Relaxed point defects in BaRb2Ta2O7 (I4/mmm)

Each is one defect in a periodic cell, named by the atoms that it adds and removes. Nearby atoms may have rearranged, and its site needn't be the most stable one. Unless it was free, the lattice is the bulk crystal's, which may come from another functional.

O in place of one Ba atom (Ba8O64Rb18Ta18, charge -2), loosely relaxed in r2SCAN:
108
Lattice="12.094 0 0 0 12.094 0 6.047 6.047 11.3687" pbc="T T T"
O 0.01 0.007 0.006
O 8.069 0.002 0.003
O 4.036 0.061 0.018
Ba 1.998 1.993 0.019
Ba 6.075 2.034 0.012
Ba 10.076 2.029 0.007
O 0.046 4.032 0.015
O 8.102 3.974 -0.001
O 4.014 3.727 0.205
O 8.066 2.008 2.008
O 12.098 2.011 2.024
O 10.09 4.026 2.002
O 8.106 6.043 2.01
O 12.096 6.045 2.012
O 2.009 8.063 2
O 6.048 8.094 2.004
O 10.088 8.064 1.995
O 4.031 10.083 1.99
O 8.065 10.084 1.999
O 12.095 10.081 2.006
O 2.014 12.085 2.023
O 6.049 12.097 2.011
O 10.086 12.092 2.006
O 4.01 2.015 2.11
O 2.02 4.022 2.105
O 6.031 3.99 2.124
Ta 8.025 4.067 2.124
O 3.973 6.006 2.115
Ta 4.07 8.006 2.093
Ta 8.03 8.025 2.101
Ta 12.099 4.035 2.179
Ta 12.098 8.058 2.15
Ta 4.037 12.081 2.174
Ta 8.064 12.088 2.153
Ta 12.095 12.087 2.166
Ta 4.059 4.043 2.33
O 8.086 4.04 3.986
O 12.077 4.037 4.033
O 4.041 8.077 3.962
O 8.061 8.059 3.968
O 12.095 8.066 4.008
O 4.041 12.063 4.031
O 8.07 12.085 4.009
O 12.09 12.084 4.019
O 4.037 4.006 4.173
Rb 6.07 6.076 4.413
Rb 10.066 6.054 4.389
Rb 14.106 6.081 4.417
Rb 6.054 10.053 4.385
Rb 10.062 10.057 4.367
Rb 14.131 10.052 4.39
Rb 6.084 14.086 4.423
Rb 10.063 14.127 4.391
Rb 14.097 14.084 4.436
Rb 8.067 12.135 6.927
Rb 12.104 12.12 6.946
Rb 4.019 4.022 7.035
Rb 8.047 4.063 6.959
Rb 12.138 4.06 6.97
Rb 4.038 8.089 6.976
Rb 8.073 8.067 6.953
Rb 12.119 8.072 6.951
Rb 4.034 12.097 6.989
O 10.087 6.06 7.347
O 10.094 10.107 7.269
O 10.085 14.316 7.315
O 6.046 6.073 7.358
O 14.131 6.071 7.358
O 6.097 10.084 7.368
O 14.176 10.089 7.375
O 6.044 14.115 7.353
O 14.123 14.105 7.39
O 10.016 12.193 8.963
Ta 10.095 10.091 9.123
Ta 10.088 6.048 9.201
Ta 6.052 6.053 9.211
Ta 14.118 6.053 9.214
O 12.127 9.939 9.217
Ta 6.04 10.088 9.222
Ta 14.051 10.105 9.239
Ta 6.05 14.114 9.209
Ta 10.103 14.076 9.164
O 10.069 8.089 9.312
Ta 14.065 14.07 9.255
O 8.054 14.155 9.343
O 12.095 14.179 9.324
O 8.064 6.068 9.362
O 12.106 6.082 9.364
O 16.144 6.056 9.371
O 6.072 8.071 9.373
O 14.165 8.056 9.369
O 8.118 10.081 9.391
O 16.175 10.081 9.376
O 6.079 12.1 9.368
O 14.146 12.09 9.352
O 16.14 14.111 9.367
O 6.049 16.142 9.358
O 14.126 16.143 9.361
O 10.08 16.188 9.393
O 10.44 11.038 10.897
Ba 8.086 12.106 11.364
Ba 16.094 12.089 11.365
O 6.055 14.116 11.366
O 10.02 14.138 11.356
O 14.169 14.171 11.363
Ba 8.084 16.115 11.36
Ba 12.083 16.088 11.354
Ba 16.123 16.119 11.362

O in place of one Ba atom (Ba8O64Rb18Ta18, charge -4), loosely relaxed in r2SCAN:
108
Lattice="12.094 0 0 0 12.094 0 6.047 6.047 11.3687" pbc="T T T"
O 6.829 7.752 0.005
Ta 7.929 7.968 1.763
O 8.038 10.067 1.795
O 8.129 5.976 1.872
O 4.024 2.007 2.004
O 8.056 1.969 2.042
O 12.088 1.993 2.03
O 2.012 3.987 2.034
O 6.044 3.967 2
O 10.102 3.977 2.007
O 3.975 6.031 2.03
O 12.123 6.003 2.033
O 1.987 8.059 1.989
O 3.938 10.118 2.036
O 12.118 10.092 2.041
O 6.02 12.081 1.999
O 10.079 12.078 2.012
Ta 8.026 4.04 2.083
Ta 4.063 4.059 2.115
Ta 4.022 8.024 2.144
O 10.153 8.045 2.13
Ta 8.04 12.042 2.112
O 1.993 12.132 2.056
Ta 12.104 4.006 2.184
Ta 12.057 8.04 2.184
O 5.92 8.203 2.177
Ta 4.005 12.093 2.183
Ta 12.091 12.084 2.194
O 8.001 8.003 3.716
O 4.047 4.007 3.986
O 8.052 4.049 3.957
O 12.084 3.986 4.041
O 3.9 8.045 4.023
O 8.045 11.983 3.976
O 4.029 12.117 4.041
O 12.064 12.1 4.048
O 12.162 8.042 4.055
Rb 6.051 6.093 4.325
Rb 9.999 6.096 4.311
Rb 9.988 9.944 4.322
Rb 6.047 9.978 4.35
Rb 14.107 6.005 4.405
Rb 14.1 10.074 4.412
Rb 6.075 14.1 4.37
Rb 10.005 14.094 4.379
Rb 14.124 14.115 4.447
Rb 8.059 4.024 6.945
Rb 8.075 8.068 6.912
Rb 3.941 3.896 7.038
Rb 12.094 3.931 7.012
Rb 3.963 8.047 6.98
Rb 12.122 8.052 6.988
Rb 3.952 12.144 7.048
Rb 8.065 12.053 6.952
Rb 12.098 12.135 7.033
O 6.019 6.052 7.308
O 10.075 6.071 7.318
O 6.036 10.034 7.318
O 6.118 14.088 7.301
O 9.955 14.091 7.342
O 14.092 5.938 7.383
O 10.092 10.051 7.375
O 14.1 10.098 7.402
O 14.048 14.05 7.65
Ta 6.045 6.037 9.163
Ta 10.053 6.046 9.176
Ta 14.087 5.989 9.247
Ta 6.059 10.053 9.175
Ta 10.112 10.103 9.246
Ta 6.009 14.087 9.172
Ta 10.068 14.069 9.224
O 16.203 14.088 9.226
O 11.971 14.245 9.192
O 16.126 6.033 9.346
O 8.041 6.084 9.304
O 6.041 8.04 9.33
O 14.106 8.02 9.317
O 8.059 10.033 9.326
Ta 14.074 10.08 9.276
O 6.082 12.049 9.326
O 10.022 12.077 9.332
O 6.073 16.139 9.315
O 9.989 16.165 9.325
O 12.067 6.037 9.361
O 10.069 8.053 9.356
O 12.09 10.011 9.359
O 16.148 10.027 9.353
O 8.036 14.106 9.37
O 14.169 12.023 9.494
Ta 13.973 14.006 9.602
O 14.084 16.117 9.563
O 6.087 6.069 11.363
O 10.016 6.064 11.365
O 14.101 6.134 11.364
Ba 16.136 8.035 11.365
Ba 8.061 8.055 11.365
Ba 12.075 8.074 11.364
O 14.18 9.893 11.366
O 6.095 10.024 11.363
O 10.002 10.015 11.366
Ba 16.238 11.967 11.364
Ba 8.094 12.108 11.368
O 6.064 14.09 11.363
O 15.061 14.11 11.361
O 9.943 14.186 11.363
Ba 8.03 16.096 11.365
Ba 11.933 16.139 11.366
Ba 16.243 16.208 11.363

O in place of one Ba atom (Ba8O64Rb18Ta18, charge -1, atomic moments summing to 0.9 μB), loosely relaxed in r2SCAN:
108
Lattice="12.094 0 0 0 12.094 0 6.047 6.047 11.3687" pbc="T T T"
O 0.018 0.019 0.004
O 8.057 0.015 -0.001
O 4.032 0.06 0.006
Ba 1.999 1.997 0.009
Ba 6.073 2.019 0.003
Ba 10.074 2.027 0.003
O 0.057 4.033 0.007
Ba 2.021 6.074 0.003
O 0.014 8.058 0.001
Ba 2.026 10.076 0.001
Ba 10.074 10.075 -0.001
O 4.003 3.926 0.178
O 8.059 2.016 1.996
O 12.103 2.017 2.013
O 10.093 4.032 1.993
O 8.093 6.043 1.999
O 12.111 6.044 2.001
O 2.015 8.062 1.997
O 6.04 8.093 2
O 10.09 8.061 1.99
O 4.031 10.094 1.99
O 8.059 10.091 1.989
O 12.099 10.085 1.997
O 2.016 12.104 2.013
O 6.043 12.111 2.001
O 10.084 12.101 1.997
O 4.019 2.053 2.062
O 2.048 4.021 2.068
O 6.007 3.991 2.111
Ta 7.996 4.067 2.118
O 3.981 6.005 2.113
Ta 4.064 7.999 2.116
Ta 8.017 8.02 2.099
Ta 12.074 4.036 2.17
Ta 12.088 8.061 2.152
Ta 4.036 12.077 2.165
Ta 8.061 12.09 2.152
Ta 12.091 12.093 2.164
Ta 4.035 4.038 2.403
O 8.071 4.043 3.975
O 12.095 4.038 4.019
O 4.041 8.074 3.973
O 8.056 8.059 3.962
O 12.091 8.067 4.004
O 4.038 12.098 4.016
O 8.067 12.092 4.003
O 12.086 12.087 4.013
O 4.025 4.023 4.225
Rb 10.055 10.056 4.326
Rb 6.073 6.076 4.42
Rb 10.062 6.054 4.38
Rb 14.084 6.091 4.426
Rb 6.054 10.065 4.383
Rb 14.128 10.062 4.382
Rb 6.09 14.084 4.427
Rb 10.059 14.13 4.383
Rb 14.078 14.077 4.445
Rb 8.047 8.044 6.93
Rb 12.146 8.049 6.931
Rb 8.055 12.15 6.938
Rb 12.12 12.129 6.949
Rb 8.066 4.041 6.966
Rb 12.118 4.039 6.981
Rb 4.042 8.077 6.973
Rb 4.04 12.109 6.985
Rb 4.015 4.016 7.072
O 10.079 10.072 7.207
O 6.049 6.056 7.363
O 10.086 6.071 7.357
O 14.123 6.054 7.362
O 6.094 10.088 7.367
O 14.179 10.091 7.365
O 6.049 14.118 7.363
O 14.109 14.105 7.404
O 10.087 14.203 7.358
Ta 10.101 10.087 9.024
O 9.969 12.128 9.108
Ta 10.086 6.047 9.206
Ta 14.115 6.048 9.213
Ta 6.051 6.051 9.212
O 12.112 9.965 9.162
Ta 6.046 10.086 9.216
Ta 14.074 10.103 9.222
Ta 6.049 14.115 9.214
Ta 10.103 14.088 9.218
O 10.077 8.115 9.338
Ta 14.065 14.064 9.264
O 8.069 6.068 9.366
O 12.095 6.079 9.368
O 16.14 6.055 9.376
O 6.072 8.071 9.37
O 14.146 8.058 9.366
O 8.135 10.081 9.379
O 16.169 10.082 9.374
O 6.082 12.095 9.374
O 14.14 12.083 9.357
O 8.053 14.15 9.366
O 12.084 14.146 9.354
O 16.137 14.106 9.379
O 6.05 16.141 9.373
O 14.109 16.14 9.376
O 10.08 16.166 9.38
O 10.783 10.974 10.939
O 14.121 10.023 11.36
Ba 16.092 12.089 11.367
O 10.022 14.121 11.353
O 14.162 14.164 11.366
Ba 12.089 16.093 11.365

O in place of one Ba atom (Ba8O64Rb18Ta18, charge -3, atomic moments summing to 0.9 μB), loosely relaxed in r2SCAN:
108
Lattice="12.094 0 0 0 12.094 0 6.047 6.047 11.3687" pbc="T T T"
O 6.959 7.723 0.005
O 8.126 6 1.95
Ta 7.953 7.988 1.94
O 8.035 10.051 1.854
O 4.022 2.002 2.005
O 8.056 1.971 2.033
O 12.086 1.992 2.022
O 2.006 3.993 2.028
O 6.043 3.97 2.003
O 10.092 3.982 2.008
O 3.973 6.032 2.029
O 12.106 6.01 2.024
O 1.988 8.056 1.975
O 3.964 10.103 2.031
O 12.11 10.085 2.03
O 1.996 12.115 2.043
O 6.026 12.078 2.001
O 10.074 12.073 2.01
Ta 8.024 4.046 2.096
Ta 4.061 4.058 2.114
Ta 4.022 8.023 2.144
O 10.125 8.059 2.124
Ta 8.041 12.056 2.127
Ta 12.098 4.006 2.176
Ta 12.054 8.04 2.179
O 5.952 8.158 2.198
Ta 4.008 12.091 2.176
Ta 12.089 12.082 2.185
O 8.031 8.021 3.833
O 4.043 4.01 3.983
O 8.049 4.034 3.966
O 12.081 3.992 4.032
O 3.908 8.044 4.016
O 12.153 8.042 4.043
O 8.046 11.998 3.986
O 4.027 12.108 4.033
O 12.068 12.095 4.038
Rb 10.03 6.067 4.343
Rb 14.103 6.006 4.402
Rb 6.034 6.069 4.357
Rb 6.024 10.007 4.373
Rb 10.028 9.985 4.355
Rb 14.099 10.07 4.409
Rb 6.064 14.1 4.376
Rb 10.017 14.097 4.382
Rb 14.122 14.116 4.433
Rb 8.075 8.069 6.927
Rb 3.982 3.94 7.006
Rb 8.054 4.022 6.951
Rb 12.072 3.959 6.989
Rb 3.972 8.051 6.979
Rb 12.111 8.053 6.982
Rb 3.984 12.112 7.018
Rb 8.06 12.054 6.957
Rb 12.081 12.115 7.002
O 6.022 6.049 7.319
O 10.074 6.061 7.327
O 6.034 10.04 7.327
O 6.108 14.087 7.315
O 9.959 14.091 7.346
O 14.092 5.953 7.373
O 10.089 10.055 7.379
O 14.096 10.083 7.394
O 14.08 14.068 7.529
Ta 6.043 6.035 9.173
Ta 10.056 6.043 9.184
Ta 14.088 6.006 9.233
Ta 6.053 10.055 9.184
Ta 10.109 10.105 9.248
Ta 6.007 14.088 9.179
Ta 10.069 14.07 9.219
O 16.174 14.106 9.233
O 12.002 14.203 9.167
O 16.121 6.027 9.349
O 8.043 6.069 9.316
O 6.04 8.039 9.337
O 14.104 8.021 9.327
O 8.053 10.039 9.332
Ta 14.071 10.09 9.264
O 6.061 12.058 9.336
O 10.022 12.08 9.334
O 6.065 16.132 9.327
O 10.014 16.151 9.33
O 12.073 6.033 9.36
O 10.068 8.049 9.356
O 12.09 10.016 9.356
O 16.139 10.032 9.352
O 14.167 12.048 9.414
Ta 13.997 14.031 9.421
O 8.037 14.103 9.384
O 14.08 16.1 9.504
O 6.071 6.056 11.363
O 10.03 6.054 11.364
O 14.099 6.09 11.364
Ba 16.126 8.042 11.364
Ba 8.059 8.054 11.365
Ba 12.076 8.077 11.365
O 14.172 9.936 11.365
O 6.079 10.032 11.364
O 10.003 10.013 11.365
Ba 16.193 11.973 11.363
Ba 8.09 12.099 11.365
O 14.9 14.105 11.36
O 18.124 14.092 11.363
O 10.006 14.175 11.365
Ba 8.045 16.096 11.364
Ba 11.967 16.152 11.365
Ba 16.212 16.192 11.363

O in place of one Ba atom (Ba8O64Rb18Ta18, charge +1, atomic moments summing to 0.9 μB), loosely relaxed in r2SCAN:
108
Lattice="12.094 0 0 0 12.094 0 6.047 6.047 11.3687" pbc="T T T"
O 2.069 8.052 1.946
O 10.026 8.051 1.943
O 4.035 9.98 1.938
O 8.061 9.98 1.938
O 4.039 1.985 2.001
O 8.057 1.986 2.001
O 12.095 2.004 1.971
O 2.017 4.034 1.994
O 6.047 4 2.004
O 10.079 4.034 1.994
O 12.095 6.05 1.984
O 12.094 10.065 2.004
O 2.018 12.065 1.99
O 6.048 12.056 1.996
O 10.077 12.066 1.99
Ta 12.094 4.033 2.141
Ta 4.07 4.103 2.121
Ta 8.024 4.103 2.12
O 3.995 6.087 2.102
O 8.099 6.086 2.098
Ta 12.094 8.055 2.132
Ta 4.03 12.124 2.143
Ta 8.064 12.124 2.143
Ta 12.094 12.1 2.149
Ta 4.061 8.054 2.407
O 6.047 8.102 2.398
Ta 8.033 8.054 2.403
O 4.048 4.021 3.974
O 8.046 4.022 3.973
O 12.094 4.017 3.99
O 12.092 8.046 3.975
O 4.028 12.027 3.986
O 8.066 12.029 3.986
O 12.094 12.111 3.995
O 3.925 8.092 4.204
O 8.169 8.09 4.2
Rb 10.052 14.123 4.319
Rb 14.136 14.123 4.319
Rb 10.113 5.989 4.435
Rb 14.074 5.989 4.435
Rb 10.137 10.116 4.436
Rb 14.05 10.116 4.436
Rb 6.047 14.103 4.389
Rb 6.047 5.998 4.49
Rb 6.047 10.132 4.493
Rb 4.091 4.071 6.926
Rb 8.007 4.072 6.924
Rb 12.096 4.087 6.868
Rb 4.069 12.037 6.926
Rb 8.029 12.037 6.924
Rb 12.095 12.047 6.869
Rb 4.005 8.078 7.042
Rb 8.091 8.077 7.04
Rb 12.096 8.059 6.97
O 9.972 14.14 7.156
O 14.218 14.14 7.157
O 10.077 5.985 7.374
O 14.114 5.985 7.373
O 6.048 6.066 7.366
O 6.049 10.063 7.371
O 10.099 10.068 7.388
O 14.093 10.069 7.388
O 6.052 14.095 7.386
Ta 10.109 14.103 8.953
O 12.095 14.15 8.96
Ta 14.081 14.102 8.954
Ta 6.048 6.054 9.212
Ta 10.078 6.078 9.217
Ta 14.111 6.079 9.217
Ta 6.047 10.081 9.22
Ta 10.117 10.152 9.24
Ta 14.071 10.152 9.24
Ta 6.048 14.103 9.229
O 10.043 12.135 9.258
O 14.149 12.134 9.257
O 8.066 6.02 9.37
O 12.095 6.009 9.364
O 16.125 6.019 9.37
O 10.088 8.034 9.361
O 14.104 8.034 9.36
O 6.049 8.052 9.39
O 12.096 10.05 9.36
O 8.065 10.081 9.367
O 16.127 10.081 9.367
O 6.049 12.098 9.376
O 8.118 14.099 9.417
O 16.075 14.099 9.414
O 10.082 16.028 9.42
O 14.109 16.028 9.42
O 6.049 16.112 9.357
Ba 8.072 8.083 11.365
Ba 12.094 8.123 11.365
Ba 16.117 8.083 11.365
O 6.049 10.1 11.365
O 10.031 10.062 11.365
O 14.159 10.06 11.365
Ba 8.093 12.067 11.365
Ba 16.097 12.067 11.364
O 12.102 12.964 11.363
O 10.958 13.727 11.363
O 13.246 13.735 11.362
O 6.049 14.11 11.365
Ba 8.04 16.154 11.365
Ba 12.095 16.238 11.364
Ba 16.15 16.154 11.363
O 6.048 18.104 11.365
O 10.077 18.102 11.365
O 14.112 18.102 11.364

O in place of one Ta atom (Ba9O64Rb18Ta17, charge -1), loosely relaxed in r2SCAN:
108
Lattice="12.094 0 0 0 12.094 0 6.047 6.047 11.3687" pbc="T T T"
Ba 6.053 2.016 0.001
Ba 10.175 1.967 0.048
O 8.078 4.015 0.003
Ba 2.015 6.048 0.006
Ba 6.04 6.043 -0.001
O 8.079 8.076 0.002
Ba 10.151 10.121 0.023
Ba 1.912 1.919 0.102
Ba 1.932 10.173 0.082
O 8.205 12.093 0.112
O 12.054 9.911 1.911
O 4.078 2.024 1.999
O 8.152 1.993 2.043
O 12.062 2.195 2.002
O 6.062 4.008 1.997
O 2.038 4.071 2.004
O 10.062 4.111 2.023
O 4.077 6.048 2.015
O 8.028 6.043 1.982
O 12.109 6.068 1.952
O 2.033 8.037 2.018
O 10.059 7.989 2.037
O 6.059 8.077 1.987
O 4.088 10.067 2.003
O 8.137 10.089 2.045
O 6.108 12.092 2.026
O 2.137 12.081 2.062
Ta 4.021 4.018 2.164
Ta 8.071 4.042 2.153
Ta 12.093 4.03 2.215
Ta 8.064 8.042 2.152
Ta 12.09 8.029 2.208
Ta 4.027 8.073 2.164
Ta 3.949 12.093 2.201
Ta 7.949 12.088 2.2
O 10.291 12.068 2.218
O 11.581 11.95 2.698
O 4.008 3.999 4.014
O 8.044 4.052 4.007
O 8.021 8.023 4.006
O 4.02 8.088 4.014
O 11.676 12.025 4.026
O 12.102 4.094 4.073
O 12.095 8.057 4.065
O 4.081 12.095 4.061
O 8.088 12.091 4.053
Rb 14.028 10.153 4.292
Rb 13.989 14.013 4.284
Rb 6.019 6.037 4.371
Rb 10.059 6.046 4.435
Rb 14.14 6.051 4.415
Rb 9.955 9.93 4.447
Rb 6.028 10.058 4.433
Rb 6.033 14.127 4.422
Rb 10.016 14.219 4.413
Rb 4.029 4.017 6.928
Rb 4.045 8.084 6.939
Rb 12.099 4.025 6.983
Rb 8.077 4.051 6.962
Rb 8.061 8.049 6.974
Rb 12.102 8.073 6.986
Rb 4.027 12.092 6.963
Rb 8.09 12.092 6.972
Rb 12.069 12.087 7.027
O 6.051 6.042 7.23
O 14.084 6.05 7.338
O 6.063 10.131 7.341
O 6.06 14.079 7.318
O 10.148 6.054 7.373
O 10.091 10.07 7.372
O 14.098 10.085 7.36
O 10.092 14.114 7.369
O 14.094 14.098 7.357
Ta 6.05 6.048 9.141
Ta 10.076 6.049 9.229
Ta 14.132 6.048 9.172
Ta 6.057 10.073 9.198
Ta 10.067 10.064 9.232
Ta 14.122 10.07 9.216
Ta 6.056 14.116 9.163
Ta 10.068 14.123 9.228
Ta 14.119 14.115 9.212
O 8.096 6.048 9.285
O 16.112 6.048 9.258
O 6.056 8.086 9.263
O 16.131 14.117 9.347
O 6.055 16.105 9.265
O 12.135 6.049 9.41
O 10.093 8.063 9.382
O 14.122 8.055 9.373
O 8.071 10.077 9.363
O 12.104 10.075 9.38
O 16.127 10.074 9.353
O 6.054 12.112 9.358
O 10.084 12.095 9.37
O 14.117 12.095 9.377
O 8.065 14.118 9.356
O 12.104 14.113 9.381
O 10.095 16.126 9.375
O 14.118 16.133 9.368
O 6.021 6.044 11.075
O 6.051 10.1 11.321
O 10.121 6.046 11.365
O 10.079 10.076 11.365
Ba 16.144 12.091 11.361
O 6.05 14.12 11.356
O 10.073 14.113 11.363
Ba 12.097 16.124 11.366

O in place of one Ta atom (Ba9O64Rb18Ta17, charge -3, atomic moments summing to 1.8 μB), loosely relaxed in r2SCAN:
108
Lattice="12.094 0 0 0 12.094 0 6.047 6.047 11.3687" pbc="T T T"
Ba 6.045 1.985 -0.001
Ba 1.983 6.047 0
Ba 1.899 1.904 0.116
Ba 10.187 1.905 0.115
Ba 1.9 10.185 0.115
Ba 10.183 10.18 0.113
O 12.09 6.045 1.923
O 6.043 12.093 1.921
O 4.075 2.037 2.015
O 8.012 2.037 2.019
O 12.089 2.195 2.021
O 2.036 4.078 2.016
O 6.043 4.057 1.985
O 10.051 4.08 2.017
O 4.057 6.044 1.984
O 8.028 6.044 1.986
O 2.036 8.011 2.02
O 6.043 8.029 1.985
O 10.051 8.009 2.021
O 12.089 9.893 2.02
O 4.078 10.053 2.017
O 8.006 10.052 2.02
O 2.194 12.091 2.021
O 9.892 12.088 2.019
Ta 4.029 4.03 2.148
Ta 8.061 4.029 2.148
Ta 4.029 8.062 2.148
Ta 8.06 8.061 2.148
Ta 12.092 4.034 2.22
Ta 12.092 8.053 2.221
Ta 4.033 12.093 2.22
Ta 8.052 12.092 2.221
O 12.082 12.085 3.144
O 4.031 4.032 4.008
O 8.057 4.032 4.008
O 4.032 8.058 4.008
O 8.056 8.058 4.009
O 12.092 4.097 4.082
O 12.093 7.992 4.083
O 4.097 12.094 4.082
O 7.99 12.095 4.083
Rb 10.067 10.067 4.308
Rb 14.113 10.069 4.307
Rb 10.068 14.114 4.306
Rb 14.114 14.115 4.306
Rb 6.043 6.044 4.359
Rb 10.047 6.043 4.417
Rb 14.136 6.044 4.415
Rb 6.043 10.048 4.417
O 12.093 12.094 4.413
Rb 6.043 14.137 4.415
Rb 4.026 4.029 6.949
Rb 4.028 8.06 6.95
Rb 8.06 4.03 6.951
Rb 12.09 4.03 6.983
Rb 8.059 8.06 6.953
Rb 12.09 8.061 6.984
Rb 4.027 12.092 6.981
Rb 8.06 12.092 6.983
O 6.041 6.043 7.21
Rb 12.089 12.09 7.175
O 10.103 6.044 7.333
O 14.076 6.044 7.333
O 6.042 10.105 7.334
O 6.042 14.079 7.333
O 10.081 10.083 7.358
O 14.099 10.084 7.36
O 10.084 14.1 7.359
O 14.098 14.1 7.36
Ta 6.043 6.045 9.129
Ta 10.063 6.044 9.203
Ta 14.118 6.045 9.204
Ta 6.043 10.064 9.205
Ta 10.056 10.057 9.222
Ta 14.125 10.058 9.224
Ta 6.043 14.12 9.205
Ta 10.056 14.127 9.223
Ta 14.124 14.126 9.225
O 8.075 6.045 9.251
O 12.091 6.046 9.334
O 16.105 6.045 9.251
O 6.045 8.076 9.25
O 10.071 8.065 9.349
O 14.11 8.065 9.347
O 8.064 10.072 9.348
O 16.116 10.073 9.348
O 6.045 12.092 9.332
O 8.064 14.11 9.345
O 16.117 14.109 9.346
O 6.044 16.107 9.25
O 10.072 16.118 9.349
O 14.108 16.118 9.347
O 12.09 10.074 9.373
O 10.073 12.092 9.373
O 14.107 12.092 9.372
O 12.09 14.108 9.373
O 6.042 6.044 11.062
O 10.076 6.045 11.301
O 14.105 6.046 11.301
O 6.044 10.08 11.301
O 6.044 14.105 11.302
O 10.066 10.068 11.359
O 14.115 10.065 11.36
Ba 12.095 12.094 11.359
Ba 16.148 12.093 11.368
O 10.064 14.116 11.36
O 14.118 14.119 11.361
Ba 12.092 16.149 11.367

O in place of one Ta atom (Ba9O64Rb18Ta17, charge -5), loosely relaxed in r2SCAN:
108
Lattice="12.094 0 0 0 12.094 0 6.047 6.047 11.3687" pbc="T T T"
O 4.014 4.016 0.009
O 8.074 4.016 0.011
Ba 6.044 6.046 0.028
O 4.015 8.074 0.009
O 8.073 8.075 0.011
Ba 1.901 1.9 0.097
Ba 10.188 1.899 0.102
Ba 1.9 10.191 0.099
Ba 10.186 10.191 0.102
O 12.095 2.244 1.898
O 12.091 6.046 1.87
O 12.092 9.848 1.899
O 2.242 12.095 1.899
O 6.046 12.092 1.87
O 9.848 12.094 1.901
O 4.097 2.041 2.005
O 7.993 2.041 2.009
O 2.04 4.097 2.006
O 6.044 4.064 1.998
O 10.048 4.096 2.008
O 4.063 6.045 1.997
O 8.026 6.045 1.999
O 2.04 7.995 2.007
O 6.044 8.027 1.999
O 10.048 7.995 2.009
O 4.095 10.049 2.006
O 7.994 10.05 2.01
Ta 4.016 4.018 2.164
Ta 8.066 4.019 2.165
Ta 12.087 4.047 2.201
Ta 12.088 8.045 2.202
Ta 4.018 8.067 2.165
Ta 8.067 8.068 2.166
Ta 4.047 12.089 2.198
Ta 8.046 12.09 2.204
O 12.049 12.077 3.639
O 4.024 4.025 4.02
O 8.062 4.027 4.022
O 4.025 8.063 4.02
O 8.061 8.061 4.022
O 12.091 4.111 4.059
O 12.091 7.98 4.061
O 4.113 12.092 4.057
O 7.978 12.092 4.063
Rb 13.91 10.273 4.233
Rb 13.906 13.907 4.218
Rb 6.041 6.043 4.335
Rb 10.259 10.261 4.276
Rb 10.265 13.917 4.259
Rb 10.053 6.044 4.404
Rb 14.127 6.044 4.403
Rb 6.043 10.052 4.405
Rb 6.042 14.13 4.404
O 12.117 12.102 5.105
Rb 4.006 4.007 6.928
Rb 8.079 4.009 6.933
Rb 12.092 3.966 6.935
Rb 4.008 8.081 6.931
Rb 8.079 8.08 6.932
Rb 12.093 8.12 6.937
Rb 3.963 12.091 6.932
Rb 8.115 12.092 6.941
O 6.044 6.046 7.166
O 10.116 6.043 7.304
O 14.065 6.043 7.305
O 6.041 10.117 7.304
O 6.041 14.067 7.304
O 10.064 10.066 7.4
O 14.117 10.064 7.402
O 10.063 14.117 7.401
O 14.118 14.119 7.401
Rb 12.09 12.093 7.459
Ta 6.041 6.041 9.086
O 8.075 6.046 9.213
Ta 10.07 6.045 9.183
Ta 14.109 6.045 9.184
O 16.108 6.045 9.212
O 6.045 8.076 9.213
Ta 6.042 10.07 9.183
Ta 10.049 10.051 9.249
Ta 14.133 10.05 9.25
Ta 6.043 14.109 9.183
Ta 10.049 14.134 9.249
Ta 14.133 14.135 9.248
O 6.044 16.109 9.214
O 12.091 6.045 9.289
O 6.044 12.092 9.288
O 10.068 8.058 9.351
O 14.114 8.057 9.352
O 8.057 10.069 9.35
O 12.09 10.054 9.42
O 16.124 10.068 9.352
O 10.052 12.091 9.42
O 14.13 12.092 9.42
O 8.056 14.115 9.352
O 12.091 14.13 9.419
O 16.125 14.116 9.354
O 10.068 16.125 9.351
O 14.114 16.126 9.352
O 6.044 6.047 11.015
O 10.116 6.044 11.257
O 14.069 6.045 11.257
O 6.043 10.116 11.256
O 6.044 14.069 11.257
Ba 12.092 8.036 11.364
Ba 8.034 12.092 11.364
Ba 16.146 12.092 11.364
Ba 12.092 16.147 11.363
